Relaxed point defects in SrAl2O4 (P63)

Each is one defect in a periodic cell, named by the atoms that it adds and removes. Nearby atoms may have rearranged, and its site needn't be the most stable one. Unless it was free, the lattice is the bulk crystal's, which may come from another functional.

One interstitial Ag atom (AgAl24O48Sr12, net moment 1 μB), relaxed in r2SCAN with the lattice free:
85
Lattice="-4.4298 -7.6895 0.0799 -8.8995 0.0231 0.0684 0.13 0.1001 -16.9165" pbc="T T T"
O -11.159 -5.229 -16.76
O -7.693 -3.173 -16.825
Ag -10.169 -2.52 -16.743
Sr -4.478 -2.432 -16.7
O -6.9 -7.266 -16.635
Sr -8.729 -5.372 -16.355
Al -7.446 -2.542 -15.182
O -7.254 -0.794 -15.247
O -4.42 -5.783 -15.05
Al -11.711 -5.067 -15.089
Al -7.173 -7.539 -14.904
O -4.356 -0.552 -14.901
O -2.881 -3.378 -14.762
O -5.928 -3.29 -14.657
O -7.231 -5.878 -14.28
O -8.795 -3.179 -14.255
Al -5.94 -0.059 -14.331
O -10.472 -5.98 -14.227
Al -5.721 -4.975 -14.184
O -1.573 -0.797 -14.128
Al -1.494 -2.541 -14.024
Sr -4.352 -2.513 -12.666
O -6.159 -0.684 -12.71
O -5.127 -4.936 -12.528
Sr -13.161 -7.491 -12.435
Sr -8.887 -4.935 -12.368
O -1.851 -2.945 -12.366
Al -5.834 -0.058 -11.097
O -8.674 -7.019 -11.008
O -11.521 -6.547 -10.808
Al -5.597 -5.027 -10.831
Al -1.426 -2.499 -10.739
O -8.75 -1.675 -10.675
O -7.089 -4.12 -10.648
O -5.786 -6.737 -10.475
O -5.912 -1.493 -10.09
O -2.697 -1.529 -10.054
Al -7.316 -7.472 -9.998
O -10.19 -4.073 -9.955
Al -7.348 -2.511 -10.008
O -4.238 -4.342 -9.938
Al -11.579 -5.138 -9.786
O -7.643 -6.968 -8.351
Sr -8.743 -0.014 -8.39
O -7.716 -2.634 -8.299
Sr -4.353 -2.414 -8.311
O -11.301 -5.793 -8.186
Sr -8.883 -4.922 -8.049
O -1.597 -0.972 -6.895
Al -7.375 -7.528 -6.713
Al -11.779 -5.279 -6.582
Al -7.453 -2.531 -6.574
O -4.5 -5.956 -6.546
O -2.843 -3.547 -6.452
O -4.411 -0.722 -6.333
O -5.986 -3.411 -6.205
O -7.368 -0.832 -6.18
Al -1.532 -2.464 -5.973
O -8.899 -3.315 -5.933
O -7.213 -6.068 -5.728
Al -5.756 -5.08 -5.712
O -10.536 -6.025 -5.592
Al -5.886 -0.072 -5.622
Sr -4.318 -2.523 -4.287
O -1.817 -1.902 -4.344
Sr -4.426 -7.588 -4.121
O -5.046 -4.988 -4.106
Sr -8.911 -5.132 -3.946
O -5.728 -0.516 -3.938
Al -1.632 -2.331 -2.654
Al -5.759 -5.037 -2.504
O -10.671 -4.053 -2.455
O -7.176 -4.012 -2.545
Al -5.965 -0.043 -2.277
O -11.831 -6.698 -2.157
O -6.101 -6.744 -2.245
O -8.933 -1.708 -2.142
O -3.075 -1.573 -1.956
O -8.983 -6.788 -1.683
Al -11.763 -5.05 -1.523
Al -7.548 -2.633 -1.536
Al -7.417 -7.566 -1.433
O -4.51 -4.459 -1.423
O -6.234 -1.485 -1.335
Sr -4.385 -7.435 -0.121

One interstitial H atom (Al24HO48Sr12, net moment 1 μB), relaxed in r2SCAN with the lattice free:
85
Lattice="8.9033 0.0009 -0.0086 4.4511 -7.7141 -0.0058 0.0161 -0.0034 -16.8189" pbc="T T T"
O 10.576 -7.05 -16.788
O 6.561 -5.669 -16.752
O 9.705 -2.838 -16.759
Sr 8.905 -0.012 -16.822
Sr 4.476 -2.591 -16.708
Al 10.458 -7.573 -15.12
Al 6.055 -5.292 -15.12
Al 10.238 -2.596 -15.11
O 4.418 -5.928 -14.999
O 6.058 -3.544 -14.861
O 1.557 -0.86 -14.943
O 7.391 -0.92 -14.894
O 4.488 -0.718 -14.854
O 2.858 -3.447 -14.818
O 10.514 -6.048 -14.246
Al 3.082 -5.097 -14.237
Al 7.34 -2.528 -14.198
Al 2.961 -0.129 -14.194
O 7.224 -6.104 -14.093
O 8.936 -3.242 -14.131
Sr 4.452 -2.609 -12.821
O 3.625 -4.921 -12.577
Sr 0.041 -0.002 -12.621
Sr 8.912 -5.145 -12.479
O 6.847 -2.263 -12.538
O 2.9 -0.743 -12.549
H 5.861 -0.118 -12.532
Al 3.151 -5.129 -10.905
Al 7.338 -2.476 -10.876
Al 2.934 -0.168 -10.895
O 6.004 -6.797 -10.798
O 8.959 -1.798 -10.791
O 11.835 -6.863 -10.738
O 8.873 -6.991 -10.561
O 10.547 -4.266 -10.606
O 7.374 -4.207 -10.534
Al 10.432 -7.595 -9.985
Al 6.056 -5.247 -9.993
O 4.482 -4.478 -9.965
Al 10.282 -2.63 -10.004
O 2.806 -1.617 -9.915
O 6.15 -1.624 -9.909
Sr 8.905 -5.161 -8.57
O 9.701 -2.841 -8.361
Sr 8.923 -0.024 -8.409
O 10.531 -6.993 -8.337
O 6.489 -5.675 -8.347
Sr 4.471 -2.585 -8.29
Al 10.472 -7.583 -6.692
Al 6.047 -5.308 -6.695
Al 10.242 -2.62 -6.711
O 7.4 -0.953 -6.557
O 1.582 -0.886 -6.553
O 4.428 -5.969 -6.524
O 6.053 -3.562 -6.431
O 2.847 -3.494 -6.421
O 4.513 -0.746 -6.401
Al 3.095 -5.119 -5.775
Al 7.344 -2.533 -5.807
Al 2.97 -0.144 -5.789
O 7.268 -6.114 -5.726
O 10.579 -6.141 -5.698
O 8.933 -3.267 -5.738
Sr 4.471 -2.583 -4.407
O 6.866 -2.172 -4.16
Sr 8.917 -0.036 -4.222
Sr 8.921 -5.168 -4.066
O 3.652 -4.861 -4.131
O 2.875 -0.746 -4.144
Al 3.145 -5.144 -2.481
Al 7.329 -2.486 -2.504
Al 2.916 -0.184 -2.488
O 11.799 -6.884 -2.401
O 5.982 -6.825 -2.36
O 8.95 -1.82 -2.379
O 8.87 -7.019 -2.192
O 10.535 -4.289 -2.164
O 7.339 -4.221 -2.184
Al 10.422 -7.626 -1.617
Al 6.055 -5.265 -1.572
Al 10.273 -2.642 -1.585
O 4.458 -4.546 -1.482
O 6.116 -1.656 -1.548
O 2.803 -1.64 -1.517
Sr 8.945 -5.18 -0.163

One interstitial F atom (Al24FO48Sr12, net moment 1 μB), relaxed in r2SCAN with the lattice free:
85
Lattice="4.4628 7.7025 0.0651 4.456 -7.6993 -0.0281 -0.0693 -0.1017 -16.765" pbc="T T T"
Sr 4.368 -2.779 -16.653
O 1.638 2.101 -16.559
O 5.35 4.799 -16.639
Sr 4.264 2.611 -16.451
F 3.247 -5.37 -16.203
O 7.278 -0.902 -15.097
Al 5.805 0.071 -15.128
Al 5.756 5.153 -14.98
O 1.481 -0.806 -14.913
Al 1.537 2.412 -14.84
O 5.997 -3.549 -14.678
O 2.783 -3.357 -14.623
O 4.442 -0.89 -14.563
Al 2.944 -5.124 -14.428
O 5.951 1.6 -14.263
Al 7.25 -2.415 -14.201
O 2.951 1.594 -14.211
O 4.531 -5.922 -14.083
Al 2.91 -0.168 -14.116
O 4.377 4.511 -14.091
Sr 4.385 -2.596 -12.689
O 3.197 -4.83 -12.569
O 6.848 -1.912 -12.572
O 2.679 -0.691 -12.454
Sr 4.499 2.493 -12.423
Sr 4.452 7.48 -12.449
Al 7.232 -2.549 -10.982
O 2.642 3.404 -10.985
Al 3.013 -5.252 -10.841
Al 2.823 -0.261 -10.76
O 7.282 0.718 -10.736
O 4.41 5.715 -10.641
O 4.34 0.598 -10.497
O 1.431 0.761 -10.437
O 5.975 3.278 -10.412
O 4.371 -4.588 -10.001
O 5.998 -1.802 -9.984
Al 5.891 -0.053 -9.983
Al 1.547 2.459 -9.993
O 2.744 -1.796 -9.907
Al 5.747 4.935 -9.837
Sr 8.775 -0.088 -8.365
O 2.14 2.532 -8.354
O 6.105 0.431 -8.319
Sr 4.441 -2.714 -8.222
Sr 4.537 2.374 -8.245
O 5.193 4.716 -8.196
O 4.387 -5.834 -6.79
O 1.537 -0.866 -6.698
Al 1.576 2.502 -6.698
Al 5.963 0.066 -6.612
Al 5.743 5.096 -6.578
O 2.802 -3.444 -6.319
O 7.382 -0.886 -6.257
O 4.454 -0.775 -6.329
O 5.98 -3.509 -6.218
Al 3.044 -5.139 -5.896
O 5.977 1.696 -5.944
Al 2.881 -0.178 -5.815
O 2.779 1.581 -5.801
Al 7.28 -2.505 -5.583
O 4.446 4.532 -5.539
O 3.573 -5.193 -4.236
Sr 4.356 -2.69 -4.205
O 2.583 -0.811 -4.206
Sr 0.013 -0.056 -4.132
Sr 4.488 2.557 -4.002
O 6.787 -2.245 -3.93
Al 2.943 -0.215 -2.592
O 4.561 0.453 -2.647
Al 3.165 -5.167 -2.519
Al 7.373 -2.485 -2.306
O 1.65 0.93 -2.256
O 6.159 3.474 -2.258
O 4.531 5.932 -2.228
O 7.411 0.841 -2.047
O 4.586 -4.324 -1.896
O 3.046 3.483 -1.912
O 2.89 -1.662 -1.608
Al 5.889 0.068 -1.559
Al 5.895 5.055 -1.554
Al 1.622 2.522 -1.527
O 6.233 -1.641 -1.296
Sr 0.047 0.024 -0.137
O 5.412 0.629 0.016

One interstitial N atom (Al24NO48Sr12, net moment 1 μB), relaxed in r2SCAN with the lattice free:
85
Lattice="8.9194 0.0072 0.0098 4.4535 -7.7206 0.0118 -0.0184 0.0154 -16.8088" pbc="T T T"
O 6.337 -5.619 -16.754
O 9.68 -2.822 -16.717
Sr 4.385 -2.623 -16.67
Sr 0.078 -0.019 -16.746
N 10.626 -6.901 -16.633
O 11.296 -5.726 -16.541
Al 6.04 -5.319 -15.051
Al 10.239 -2.639 -15.061
Al 10.469 -7.666 -14.908
O 7.413 -0.996 -14.941
O 1.585 -0.913 -14.92
O 6.044 -3.58 -14.782
O 2.825 -3.513 -14.767
O 4.5 -0.81 -14.815
O 4.487 -6.05 -14.742
O 7.371 -6.12 -14.232
Al 3.05 -5.182 -14.198
Al 7.34 -2.56 -14.157
Al 2.979 -0.152 -14.19
O 8.924 -3.306 -14.104
O 10.623 -6.28 -13.876
Sr 4.425 -2.628 -12.784
Sr 13.314 -7.68 -12.564
O 3.572 -4.866 -12.517
O 6.829 -2.146 -12.531
O 2.93 -0.688 -12.529
Sr 8.924 -5.186 -12.412
Al 3.108 -5.118 -10.856
Al 7.309 -2.453 -10.875
Al 2.907 -0.151 -10.867
O 5.976 -6.791 -10.752
O 8.935 -1.79 -10.766
O 11.803 -6.851 -10.688
O 7.322 -4.192 -10.565
O 8.855 -6.992 -10.518
O 10.514 -4.26 -10.502
Al 6.029 -5.231 -9.959
Al 10.249 -2.604 -9.951
Al 10.407 -7.594 -9.938
O 4.443 -4.487 -9.901
O 2.767 -1.61 -9.901
O 6.12 -1.617 -9.888
Sr 8.906 -5.134 -8.536
Sr 8.859 -0.007 -8.374
O 10.513 -6.995 -8.296
O 6.505 -5.614 -8.312
O 9.644 -2.771 -8.309
Sr 4.429 -2.574 -8.264
Al 5.999 -5.28 -6.671
Al 10.183 -2.577 -6.654
Al 10.41 -7.566 -6.649
O 4.362 -5.926 -6.578
O 1.502 -0.855 -6.466
O 7.342 -0.913 -6.477
O 2.773 -3.464 -6.407
O 5.997 -3.535 -6.368
O 4.446 -0.718 -6.402
Al 3.021 -5.104 -5.804
O 7.173 -6.103 -5.656
O 10.497 -6.091 -5.703
O 8.872 -3.234 -5.688
Al 7.283 -2.498 -5.739
Al 2.92 -0.123 -5.744
Sr 4.414 -2.623 -4.368
Sr 13.325 -7.662 -4.197
O 3.604 -4.911 -4.168
O 6.802 -2.154 -4.084
O 2.915 -0.722 -4.093
Sr 8.861 -5.126 -4.045
Al 3.072 -5.084 -2.498
Al 2.881 -0.125 -2.454
O 11.735 -6.815 -2.401
O 5.96 -6.748 -2.399
Al 7.286 -2.41 -2.425
O 10.493 -4.169 -2.266
O 8.896 -1.715 -2.287
O 8.819 -6.948 -2.076
O 7.322 -4.147 -2.088
Al 10.394 -7.563 -1.605
Al 5.98 -5.194 -1.606
O 4.439 -4.378 -1.648
Al 10.239 -2.58 -1.562
O 6.078 -1.571 -1.451
O 2.72 -1.538 -1.431
Sr 8.781 -5.074 -0.138

One interstitial S atom (Al24O48SSr12), relaxed in r2SCAN with the lattice free:
85
Lattice="4.4603 7.699 0.019 4.4798 -7.7106 -0.0851 0.1248 -0.1134 -16.7992" pbc="T T T"
Sr 4.693 -2.591 -16.757
O 5.474 4.889 -16.775
O 1.823 1.816 -16.615
Sr 4.463 2.593 -16.419
O 7.508 -1.034 -15.27
Al 6.096 0.027 -15.22
Al 6.013 5.04 -15.124
O 3.038 -3.584 -14.976
O 6.256 -3.668 -14.912
O 1.741 -0.941 -14.85
Al 1.665 2.286 -14.935
O 4.686 -0.909 -14.71
O 4.621 -6.023 -14.431
Al 7.515 -2.56 -14.38
O 6.214 1.534 -14.323
O 4.615 4.344 -14.293
O 3.098 1.543 -14.207
Al 3.149 -5.128 -14.135
Al 3.175 -0.215 -14.137
O 7.134 -2.047 -12.755
Sr 4.712 -2.624 -12.7
Sr 4.648 7.438 -12.624
O 3.177 -4.619 -12.459
O 3.082 -0.753 -12.476
Sr 4.698 2.573 -12.434
O 4.78 5.399 -11.176
Al 7.492 -2.602 -11.082
O 2.753 3.354 -11.03
Al 3.16 -5.257 -10.845
Al 3.031 -0.277 -10.802
O 7.454 0.684 -10.826
O 1.587 0.715 -10.616
O 6.013 -1.811 -10.371
O 4.488 0.643 -10.41
Al 6.063 -0.082 -10.056
O 6.16 3.136 -10.148
Al 5.969 4.867 -10.052
Al 1.713 2.383 -10.037
O 4.551 -4.724 -9.946
O 2.887 -1.795 -9.904
Sr 4.544 -7.377 -8.555
S 3.536 5.291 -8.548
O 5.226 4.831 -8.363
Sr 4.618 -2.638 -8.333
O 6.303 0.228 -8.333
O 2.186 2.172 -8.345
Sr 4.651 2.272 -8.294
O 4.464 -5.818 -6.687
O 1.581 -0.779 -6.734
Al 1.643 2.503 -6.693
Al 5.843 5.196 -6.665
O 2.879 -3.393 -6.554
Al 6.063 0.073 -6.588
O 6.045 -3.486 -6.426
O 4.497 -0.701 -6.406
O 6.033 1.766 -6.083
Al 3.078 -5.039 -5.94
O 7.303 -0.839 -5.79
Al 2.946 -0.127 -5.829
Al 7.392 -2.589 -5.693
O 2.8 1.622 -5.708
O 4.555 4.523 -5.737
O 3.577 -4.953 -4.267
Sr 4.549 -2.62 -4.301
Sr 4.589 -7.573 -4.238
O 2.686 -0.841 -4.244
O 6.986 -2.981 -4.025
Sr 4.397 2.708 -3.996
Al 2.998 -0.148 -2.653
O 4.593 0.576 -2.702
Al 3.204 -5.059 -2.55
Al 7.439 -2.562 -2.397
O 1.731 1.052 -2.425
O 4.53 5.963 -2.36
O 6.18 3.527 -2.279
O 7.502 0.931 -2.16
O 4.605 -4.317 -1.78
O 6.203 -1.571 -1.677
Al 5.973 0.172 -1.697
O 2.86 -1.529 -1.576
O 3.065 3.534 -1.603
Al 5.902 5.121 -1.632
Al 1.638 2.514 -1.467
Sr 0.147 -0.11 -0.103
O 5.604 0.654 -0.056

One interstitial Fe atom (Al24FeO48Sr12, net moment 2 μB), relaxed in r2SCAN with the lattice free:
85
Lattice="8.8985 0.0136 0.0336 4.4376 -7.709 0.0831 -0.0634 0.1441 -16.8768" pbc="T T T"
Sr 4.278 -7.397 -16.789
Sr 4.216 -2.465 -16.668
O 10.293 -6.906 -16.641
O 10.385 -2.992 -16.621
O 4.124 -5.191 -15.577
Al 5.883 -4.947 -15.374
O 6.252 -3.228 -15.441
Al 10.291 -2.401 -14.986
O 1.489 -0.651 -15.047
Al 10.345 -7.303 -14.937
O 7.326 -0.626 -14.822
O 4.406 -0.407 -14.579
O 2.837 -3.062 -14.28
Al 7.228 -2.324 -14.322
O 7.049 -5.78 -14.184
Al 3.122 -4.801 -14.191
O 8.856 -2.964 -14.181
Al 7.223 -7.562 -14.09
O 10.576 -5.784 -14.07
Fe 5.589 -5.322 -13.003
Sr 8.797 -0.252 -12.672
O 6.734 -2.204 -12.625
Sr 8.868 -4.952 -12.451
O 3.845 -4.812 -12.522
O 2.55 -0.288 -12.485
Sr 4.27 -2.228 -12.435
Al 7.251 -2.489 -10.953
O 11.769 -6.865 -10.87
Al 3.157 -5.152 -10.904
O 8.913 -1.898 -10.862
Al 2.854 -0.03 -10.769
O 10.542 -4.258 -10.647
O 7.291 -4.207 -10.581
O 8.855 -6.947 -10.546
O 2.907 -1.706 -10.201
Al 10.307 -2.608 -10.062
Al 10.41 -7.534 -9.984
O 6.085 -1.583 -10.002
O 6.035 -6.835 -9.91
O 4.377 -4.501 -9.856
Al 6.012 -5.094 -9.739
O 10.676 -6.875 -8.377
Sr 8.907 -5.026 -8.433
O 9.774 -2.664 -8.395
Sr 8.786 -0.057 -8.35
Sr 4.512 -2.639 -8.2
O 6.486 -4.73 -8.093
O 4.318 -0.515 -6.893
Al 10.352 -7.513 -6.769
Al 10.166 -2.574 -6.681
O 7.184 -0.988 -6.583
O 4.393 -5.905 -6.529
Al 5.971 -5.102 -6.47
O 2.751 -3.48 -6.481
O 1.424 -0.882 -6.33
O 8.787 -3.345 -5.904
Al 2.956 -0.133 -5.859
Al 3.015 -5.067 -5.814
O 5.855 -3.479 -5.781
O 7.152 -6.105 -5.683
O 10.489 -6.098 -5.738
Al 7.284 -2.462 -5.644
Sr 13.199 -7.524 -4.232
O 3.331 -0.66 -4.237
Sr 8.83 -5.156 -4.073
O 3.516 -4.961 -4.137
O 7.275 -1.907 -3.981
Sr 4.595 -2.686 -3.771
O 6.003 -6.754 -2.566
Al 2.979 -0.097 -2.617
Al 3.043 -5.125 -2.462
Al 7.379 -2.364 -2.293
O 10.454 -4.184 -2.227
O 7.28 -4.125 -2.181
O 8.827 -6.855 -2.052
O 11.749 -6.827 -2.126
Al 6.025 -5.246 -1.655
O 4.458 -4.423 -1.666
O 2.861 -1.597 -1.712
O 8.875 -1.769 -1.635
O 5.93 -1.616 -1.613
Al 10.309 -7.572 -1.436
Al 10.38 -2.616 -1.414
Sr 8.879 -5.073 -0.127
O 6.474 -5.785 -0.034
